Relaxed structures: amorphous Y63Sc21Zr9Hf7 oxynitride with 25% N

A learned potential made each cell by melting and quenching, and DFT then relaxed it at 0 K.

A cell of the glass, with its volume free (Hf3N15O44Sc9Y26Zr4), relaxed in r2SCAN+rVV10:
101
Lattice="11.363 0 0 0 11.363 0 0 0 11.363" pbc="T T T"
N 8.881 3.174 0.001
Y 8.486 0.922 0.244
Zr 2.611 4.462 0.216
O 6.247 4.732 0.199
Zr 2.167 8.045 0.22
Sc 9.849 9.169 0.264
Y 0.73 0.222 0.355
Y 4.056 0.739 0.505
O 1.383 6.287 0.591
N 0.603 9.327 0.567
Y 6.229 9.685 0.741
Sc 10.746 3.39 1.05
Zr 5.443 6.435 0.992
O 10.993 1.499 1.744
Y 7.579 4.063 1.826
O 2.393 0.215 1.871
O 3.884 5.403 1.911
N 7.419 6.287 2.009
O 1.548 3.998 2.073
O 5.371 8.218 2.095
O 9.649 8.443 2.152
O 5.243 11.129 2.175
O 8.166 0.346 2.274
O 2.482 8.082 2.395
O 9.715 4.46 2.486
Hf 1.965 5.934 2.806
Sc 9.491 6.485 2.819
Y 0.332 8.752 2.862
O 6.002 3.266 3.032
Y 3.745 9.848 3.125
Y 1.781 2.024 3.169
Y 6.449 1.203 3.494
N 0.171 6.631 3.55
Y 9.99 0.736 3.802
Y 6.745 7.434 3.917
O 3.595 2.448 4.132
Sc 4.552 4.192 4.194
O 8.367 2.193 4.314
N 0.016 2.34 4.481
O 11.253 10.139 4.468
Y 9.656 3.912 4.648
N 2.767 5.607 4.663
O 8.747 6.108 4.698
O 4.789 8.623 4.718
O 3.013 11.181 4.691
O 5.602 5.972 5.04
O 7.602 9.057 5.111
Hf 3.874 7.044 5.629
N 6.191 0.701 5.716
Y 0.777 6.335 5.75
O 2.124 8.156 5.829
Y 9.536 9.518 5.859
O 4.927 3.558 6.08
Y 1.723 10.232 6.059
N 9.737 0.488 6.193
Y 4.021 1.563 6.154
Y 5.804 9.942 6.178
Sc 7.944 1.612 6.31
O 11.003 4.456 6.439
Sc 0.214 2.37 6.472
O 10.517 7.639 6.638
O 8.195 3.804 6.695
Y 9.116 5.96 7.005
Y 5.98 4.974 7.168
O 2.04 2.14 7.291
N 3.774 10.699 7.521
N 4.354 6.641 7.575
O 0.962 6.284 8.101
O 9.459 9.538 8.081
O 0.766 10.34 8.124
O 7.579 6.861 8.281
N 6.419 9.534 8.253
Y 10.17 0.225 8.431
O 10.708 2.394 8.401
O 7.981 1.119 8.507
O 4.762 2.103 8.694
Y 11.349 8.208 8.721
Y 0.283 4.346 8.919
Sc 2.806 6.339 8.863
Y 5.928 0.2 9.014
Y 8.643 3.145 8.995
O 9.638 5.109 9.01
O 6.761 4.271 9.112
Zr 2.689 10.369 9.144
Sc 2.894 2.411 9.2
Y 4.958 8.194 9.247
Hf 8.038 8.734 9.185
O 2.532 4.422 9.371
N 2.324 8.324 9.495
O 2.269 0.729 10.226
N 9.613 7.732 10.251
Sc 5.658 3.141 10.427
Y 8.045 5.909 10.385
N 4.479 10.163 10.607
O 10.222 11.249 10.677
O 3.876 6.496 10.802
O 6.484 7.658 10.781
O 0.743 3.535 10.946
O 7.957 10.048 10.85
O 6.268 1.272 11.053
N 3.784 2.882 11.237

A cell of the glass, with its volume free (Hf3N14O44Sc8Y26Zr4), relaxed in r2SCAN+rVV10:
99
Lattice="11.1529 0 0 0 11.1529 0 0 0 11.1529" pbc="T T T"
O 8.89 4.26 0.132
O 8.903 6.987 0.125
O 0.315 3.704 0.221
O 3.777 5.37 0.327
Y 10.465 8.69 0.262
O 1.511 9.529 0.377
Sc 2.272 3.664 0.525
N 4.692 0.132 0.591
Sc 6.784 10.691 0.559
O 1.928 1.484 0.668
Sc 2.275 6.863 0.693
Sc 4.304 9.202 0.761
Y 7.861 2.55 0.964
Y 10.482 5.598 1.032
N 8.589 9.637 1.109
Zr 7.268 7.985 1.201
Y 11.095 1.65 1.549
Zr 5.258 4.524 1.735
O 1.559 5.298 1.846
Sc 3.533 1.187 1.857
O 3.636 3.243 1.993
O 6.44 6.238 2.141
O 0.105 7.721 2.112
O 3.133 8.01 2.069
O 7.144 0.719 2.251
N 5.823 9.021 2.378
Sc 1.45 9.428 2.429
N 0.062 10.915 2.613
O 6.858 3.608 2.677
O 9.254 2.152 2.793
O 2.986 10.833 3.035
O 9.481 5.477 3.051
Y 9.084 10.603 3.163
O 1.101 2.598 3.428
O 4.548 5.169 3.507
Y 4.711 7.379 3.484
Y 2.449 4.532 3.718
Y 5.327 10.67 3.752
O 5.013 1.695 3.924
Y 10.345 3.663 3.974
Y 7.277 1.978 4.18
Y 7.416 5.343 4.177
Y 10.653 7.177 4.196
Y 1.365 0.588 4.409
O 1.079 9.021 4.61
O 9.451 8.97 4.696
O 7.284 10.745 4.85
O 0.484 5.233 4.857
O 2.955 6.594 4.953
O 6.107 6.941 5.197
O 4.119 9.406 5.195
N 10.704 0.534 5.638
N 8.896 3.484 5.645
O 6.132 3.938 5.566
O 8.799 6.545 5.585
Sc 4.537 2.491 5.691
Hf 2.547 8.386 5.824
Y 7.604 8.568 5.77
O 3.114 4.009 5.943
O 2.905 1.235 6.069
Y 4.792 5.639 6.425
Y 10.715 9.668 6.572
N 5.652 1.106 6.805
Sc 9.636 5.131 6.779
Y 1.632 5.515 6.752
Zr 10.271 1.991 6.894
O 0.5 7.43 6.891
Hf 3.974 10.922 7.056
O 2.062 9.723 7.286
O 0.163 3.948 7.43
O 8.604 9.641 7.445
Y 7.148 3.227 7.452
O 3.292 7.278 7.457
O 5.639 9.572 7.484
Hf 7.075 11.102 7.691
N 8.583 1.445 7.819
Y 2.354 2.607 8.043
O 4.872 3.313 8.062
N 8.668 4.604 8.442
O 2.599 4.918 8.622
N 5.746 5.96 8.598
N 0.276 1.477 8.717
N 3.379 0.495 8.792
Y 1.524 8.024 8.949
Y 5.049 8.044 8.958
O 11.023 9.629 9.326
Y 9.425 0.12 9.496
Zr 4.383 4.707 9.543
Y 10.244 3.338 9.65
N 7.018 0.325 9.76
Y 4.992 1.458 9.879
Y 1.636 0.074 10.053
O 3.298 2.942 10.129
Y 7.622 5.579 10.059
O 3.31 7.999 10.299
O 0.615 6.851 10.607
O 6.056 3.803 10.949
N 6.083 8.564 10.872
O 9.586 1.569 11.058

A cell of the glass, with its volume free (Hf3N14O42Sc9Y25Zr3), relaxed in r2SCAN+rVV10:
96
Lattice="11.1586 0 0 0 11.1586 0 0 0 11.1586" pbc="T T T"
Y 2.519 2.443 0.121
Y 4.439 5.394 0.094
Y 8.722 0.784 0.152
Y 7.086 3.642 0.239
Sc 10.195 4.13 0.316
Y 1.63 6.271 0.738
Y 7.324 7.162 0.708
Y 2.343 9.778 0.777
O 0.569 3.057 0.87
Sc 10.104 9.095 0.905
O 6.665 0.425 1.011
O 8.606 5.232 1.118
O 5.291 3.219 1.41
O 8.481 2.502 1.611
O 2.876 4.507 1.596
N 5.909 8.864 1.638
N 3.244 0.599 1.652
N 2.844 7.889 1.88
O 9.231 10.706 1.891
Sc 5.156 1.285 1.995
O 5.591 6.041 1.971
O 0.513 9.696 2.01
O 8.783 8.037 2.237
N 0.352 5.903 2.422
Zr 4.67 7.684 2.789
Y 7.329 10.049 2.906
Y 1.268 3.759 3.013
Y 9.378 6.083 3.056
Y 4.477 4.383 3.233
Hf 7.834 2.185 3.448
Hf 10.737 11.051 3.354
N 0.563 1.59 3.54
N 6.182 0.877 3.73
Y 1.46 7.41 3.683
Y 2.55 0.67 3.982
N 3.336 6.152 4.234
O 6.32 3.59 4.317
O 8.936 3.703 4.285
N 9.11 0.811 4.361
N 3.294 2.793 4.393
O 7.984 6.226 4.72
O 5.062 8.203 4.739
O 0.81 10.068 4.686
O 7.486 9.521 5.049
O 0.671 4.196 5.126
O 10.863 7.325 5.16
Y 10.447 2.414 5.399
Y 5.24 1.87 5.583
Hf 7.496 4.542 5.689
O 3.735 0.064 5.932
Sc 4.317 6.607 5.934
Sc 8.406 11.039 6.033
Sc 2.374 3.528 6.158
Y 8.143 7.756 6.212
Y 5.401 9.732 6.21
Y 0.287 9.029 6.533
O 1.182 1.687 6.64
Y 10.931 5.674 6.622
O 6.607 0.418 6.783
O 6.582 3.139 6.949
O 9.179 4.264 6.875
O 9.456 9.622 7.029
O 3.42 5.095 7.115
N 6.413 5.923 7.1
O 9.503 1.393 7.252
O 3.781 2.347 7.35
O 4.16 8.091 7.413
O 6.772 8.704 7.641
Zr 2.536 0.711 7.678
O 0.876 4.121 7.823
O 1.8 9.967 7.776
O 1.167 7.141 7.936
N 9.453 6.93 8.007
Y 7.534 1.705 8.369
Y 5.013 3.906 8.391
Y 10.99 2.373 8.641
Y 8.31 5.173 8.713
Zr 5.686 7.218 8.679
Sc 2.217 5.305 8.773
Sc 2.656 8.494 8.917
Y 8.529 9.23 9.107
O 1.677 1.398 9.433
Sc 10.869 7.195 9.536
O 6.148 2.605 9.735
O 3.691 6.816 9.702
O 7.439 11.063 9.653
N 3.274 4.072 9.935
N 9.144 3.08 9.952
O 3.656 9.854 10.036
N 6.373 5.548 10.057
O 6.649 8.345 10.119
O 0.216 5.447 10.311
O 9.957 10.35 10.465
O 1.182 8.221 10.577
O 9.298 7.751 10.706
Y 5.676 10.141 10.867

A cell of the glass, with its volume free (Hf3N15O44Sc8Y27Zr4), relaxed in r2SCAN+rVV10:
101
Lattice="11.3097 0 0 0 11.3097 0 0 0 11.3097" pbc="T T T"
N 5.036 6.867 0.145
O 10.221 8.982 0.334
O 1.318 10.478 0.283
Sc 8.255 2.768 0.355
N 4.593 9.741 0.499
O 10.078 1.722 0.63
O 2.501 7.416 0.798
O 11.27 6.251 1.046
O 6.665 1.598 1.077
Y 4.763 3.002 1.142
Y 2.012 5.368 1.114
O 7.56 10.299 1.059
Y 6.927 5.965 1.191
Y 2.988 11.228 1.405
Y 0.819 8.534 1.476
N 8.676 4.306 1.589
Zr 4.337 8.036 1.721
O 8.776 7.184 1.876
Hf 8.853 9.221 2.051
O 10.331 10.669 2.439
O 3.228 3.997 2.477
O 5.992 4.281 2.457
Zr 10.362 1.558 2.629
Zr 10.072 5.373 2.627
O 1.094 1.232 2.81
O 2.231 9.63 2.802
O 5.885 7.087 2.866
Y 6.402 11.305 2.858
O 4.282 1.08 3.06
O 0.868 5.201 3.1
O 8.328 1.288 3.352
O 4.995 9.561 3.417
O 3.239 7.155 3.469
O 11.229 8.078 3.543
N 10.443 3.35 3.578
Y 7.701 3.453 3.572
Y 1.653 3.246 3.792
Y 4.576 5.313 3.859
N 7.886 9.565 3.874
Y 0.516 10.474 4.135
N 8.725 5.54 4.483
Sc 3.372 8.981 4.46
Sc 6.266 8.38 4.56
Y 1.387 6.598 4.721
Zr 3.81 0.761 5.101
Y 9.623 7.812 5.06
Y 8.659 0.041 5.227
O 10.815 1.043 5.233
O 6.162 4.077 5.178
O 2.71 4.881 5.187
N 2.395 10.673 5.342
O 5.975 0.678 5.351
O 5.472 6.547 5.507
O 2.593 2.249 5.645
Sc 10.104 2.92 5.601
O 10.281 9.823 5.639
Hf 7.31 5.684 5.888
O 7.696 7.716 6.237
O 2.509 7.944 6.154
N 4.868 9.144 6.201
N 8.258 2.355 6.322
N 11.189 6.807 6.435
Y 6.058 2.517 6.643
Sc 4.336 7.212 7.051
Y 0.98 1.059 7.225
N 11.294 3.46 7.16
Y 2.408 4.049 7.163
Hf 3.02 9.874 7.228
O 8.229 10.745 7.327
Y 6.034 10.663 7.411
N 3.907 0.406 7.458
Sc 10.33 5.353 7.524
O 8.193 5.468 7.679
Y 10.254 9.895 7.813
O 1.108 9.879 7.864
O 4.63 3.612 8.053
O 2.966 5.918 8.109
Y 1.28 7.369 8.178
Y 8.613 1.51 8.378
O 5.652 6.737 8.539
Y 7.594 7.767 8.52
O 1.904 2.377 8.722
O 3.37 8.482 8.705
O 6.365 1.186 8.847
N 10.621 0.616 8.875
O 9.715 8.169 8.919
Y 3.948 1.865 9.211
N 0.036 5.602 9.286
O 6.337 9.498 9.331
Sc 7.547 4.663 9.447
Y 11.263 3.296 9.538
N 8.93 3.283 9.758
Y 4.442 5.284 9.8
Sc 4.774 8.439 10.143
O 7.921 6.392 10.351
Y 9.985 6.888 10.742
O 6.174 4.097 10.828
Y 6.106 11.205 10.936
O 3.163 4.024 11.005
Y 10.734 11.076 11.057
O 4.182 1.173 11.239

A cell of the glass, with its volume free (Hf3N15O44Sc9Y26Zr4), relaxed in r2SCAN+rVV10:
101
Lattice="11.2486 0 0 0 11.2486 0 0 0 11.2486" pbc="T T T"
O 10.7 10.894 0.123
Y 10.555 7.076 0.349
Y 6.12 0.976 0.402
Zr 1.222 9.64 0.628
Sc 9.752 1.439 0.676
Y 8.464 4.505 0.672
Sc 1.75 1.407 0.889
N 1.131 5.704 0.904
O 8.006 0.1 1.004
O 2.739 8.222 0.995
Y 4.489 4.062 1.088
O 5.552 8.093 1.241
O 4.675 10.87 1.444
Sc 9.268 9.763 1.541
N 0.179 2.63 1.566
O 9.063 6.264 1.785
O 8.554 2.737 1.921
O 6.547 4.864 1.928
N 3.02 2.524 1.967
N 11.188 8.571 1.992
O 1.866 10.962 2.236
Y 7.03 7.081 2.372
N 5.856 1.971 2.48
Sc 1.796 6.863 2.484
Sc 1.493 3.901 2.733
O 3.298 5.28 2.685
O 9.894 0.103 2.881
Y 4.36 8.981 2.881
Zr 4.121 1.057 3.041
O 8.033 9.089 2.983
Y 7.396 0.097 3.312
Zr 7.052 3.299 3.441
Y 10.052 2.257 3.562
Y 0.331 10.158 3.689
O 0.745 5.697 3.821
Y 10.033 6.736 3.784
O 5.563 7.455 3.995
O 2.756 7.88 4.007
N 5.505 10.414 4.171
O 0.73 2.89 4.45
O 9.262 4.333 4.418
Y 4.291 5.857 4.507
N 7.92 1.845 4.584
O 8.041 6.838 4.667
O 5.804 4.219 4.886
N 11.028 8.39 4.992
N 3.809 1.349 5.076
Y 7.156 8.77 5.168
O 0.244 11.153 5.648
Y 1.774 1.49 5.894
Zr 1.607 7.603 5.862
Y 10.868 4.182 5.984
O 8.561 10.318 5.957
Sc 4.555 10.719 5.953
Y 7.524 5.218 6.149
Sc 5.314 2.521 6.361
O 3.383 6.259 6.456
O 3.142 9.195 6.627
Hf 10.405 9.534 6.611
Y 8.145 1.259 6.711
O 0.794 5.846 6.67
O 5.881 9.26 6.865
N 5.764 0.678 7.23
O 9.906 2.439 7.276
O 1.168 3.127 7.293
O 9.466 5.401 7.342
N 7.039 3.275 7.467
N 0.682 8.322 7.481
N 6.306 6.221 7.735
Y 4.64 7.71 7.735
O 4.056 3.222 7.805
Y 2.421 4.764 7.815
O 2.25 0.608 7.887
Sc 10.902 6.728 8.246
N 9.295 8.364 8.232
O 10.983 10.725 8.383
Y 1.908 9.732 8.542
Hf 6.46 10.44 8.46
Y 0.177 1.59 8.705
Y 8.843 3.833 8.756
Y 5.624 4.368 9.003
O 8.246 11.099 9.009
Y 3.7 1.465 9.257
O 1.231 5.703 9.338
Y 7.678 7.108 9.282
O 6.072 8.624 9.45
O 3.283 8.134 9.46
Hf 9.687 9.775 9.647
O 5.219 11.127 9.909
O 1.808 2.376 10.213
O 7.318 4.96 10.186
O 9.872 5.561 10.169
N 9.916 2.615 10.3
O 0.412 8.549 10.285
O 3.911 5.264 10.391
O 5.16 2.688 10.645
O 2.427 10.831 10.643
Sc 2.48 6.613 10.667
Y 0.437 4.048 10.832
Y 4.522 9.258 10.976
O 8.851 8.584 11.128

A cell of the glass, with its volume free (Hf3N14O45Sc9Y27Zr3), relaxed in r2SCAN+rVV10:
101
Lattice="11.3933 0 0 0 11.3933 0 0 0 11.3933" pbc="T T T"
Sc 4.244 4.283 0.037
Sc 10.554 6.606 0.161
O 3.784 8.296 0.334
O 3.454 11.331 0.398
O 5.068 2.49 0.619
Y 8.003 0.44 0.935
Y 2.132 6.475 0.851
Y 0.37 3.326 1.011
Y 7.889 3.685 1.011
Y 4.98 9.983 1.443
N 2.528 3.987 1.457
Zr 6.337 6.796 1.45
O 0.103 5.631 1.557
O 4.608 5.699 1.621
O 9.497 7.47 1.614
O 1.133 1.421 1.684
Y 9.863 9.577 1.744
Y 3.277 1.726 2.035
O 9.813 3.588 2.197
O 9.979 0.499 2.253
O 7.477 2.022 2.362
N 7.481 5.431 2.389
O 7.833 10.115 2.361
N 5.865 8.248 2.784
O 4.878 0.212 2.954
Y 9.778 5.777 3.023
O 2.497 6.813 3.042
Hf 3.363 4.837 3.143
O 0.229 9.721 3.105
Sc 0.385 0.33 3.222
O 3.14 9.455 3.209
O 4.487 3.215 3.646
Y 9.243 2.047 3.797
Zr 4.215 7.944 3.942
O 2.222 1.24 4.15
Y 6.098 1.645 4.106
Sc 7.073 9.705 4.192
Y 6.489 4.966 4.345
Y 1.066 8.082 4.348
O 4.613 5.997 4.507
Y 3.503 11.011 4.711
N 10.933 6.589 4.754
O 2.377 4.543 4.882
O 10.647 0.653 4.96
O 7.547 3.159 4.964
N 7.463 0.116 5.178
O 10.395 3.377 5.291
O 5.218 9.278 5.432
Sc 3.119 2.701 5.657
O 2.887 7.734 5.692
O 8.201 8.876 5.676
O 4.647 1.16 5.806
N 7.608 6.041 5.869
Y 0.489 4.877 5.972
Sc 3.56 5.822 6.322
Y 9.328 10.714 6.376
Sc 11.235 1.868 6.545
O 4.446 4.028 6.593
Y 8.712 4.203 6.561
Y 9.658 7.297 6.567
O 2.637 10.406 6.626
Sc 6.702 7.647 6.777
N 1.548 2.802 7.008
Y 6.091 11.322 7.014
Sc 3.835 8.837 7.25
N 11.301 8.666 7.316
O 2.007 5.599 7.6
O 4.824 6.919 7.568
O 11.078 0.163 7.651
N 10.399 5.436 7.663
O 9.658 2.43 7.891
Hf 1.143 10.116 7.928
O 5.542 9.567 8.286
N 8.153 11.28 8.283
N 7.891 7.636 8.432
Y 5.405 3.888 8.457
O 5.903 1.705 8.557
O 7.666 4.152 8.592
Y 0.888 7.01 8.781
Zr 7.934 1.833 8.877
N 2.557 8.703 8.923
Y 1.864 3.797 9.034
Y 10.08 4.089 9.452
O 3.765 3.05 9.718
Hf 7.532 6.105 9.717
Y 7.501 9.558 9.699
Y 10.548 0.603 9.829
O 0.944 10.885 9.832
Y 4.47 7.284 9.866
O 0.246 2.622 10.212
N 5.755 5.29 10.297
O 0.308 5.355 10.25
O 3.006 5.746 10.36
Y 4.74 1.088 10.458
N 8.642 2.087 10.735
O 8.949 5.359 10.947
O 6.797 7.705 10.992
Y 2.132 9.632 11.03
O 9.321 10.403 11.082
O 6.254 10.947 11.182
O 0.663 7.952 11.266
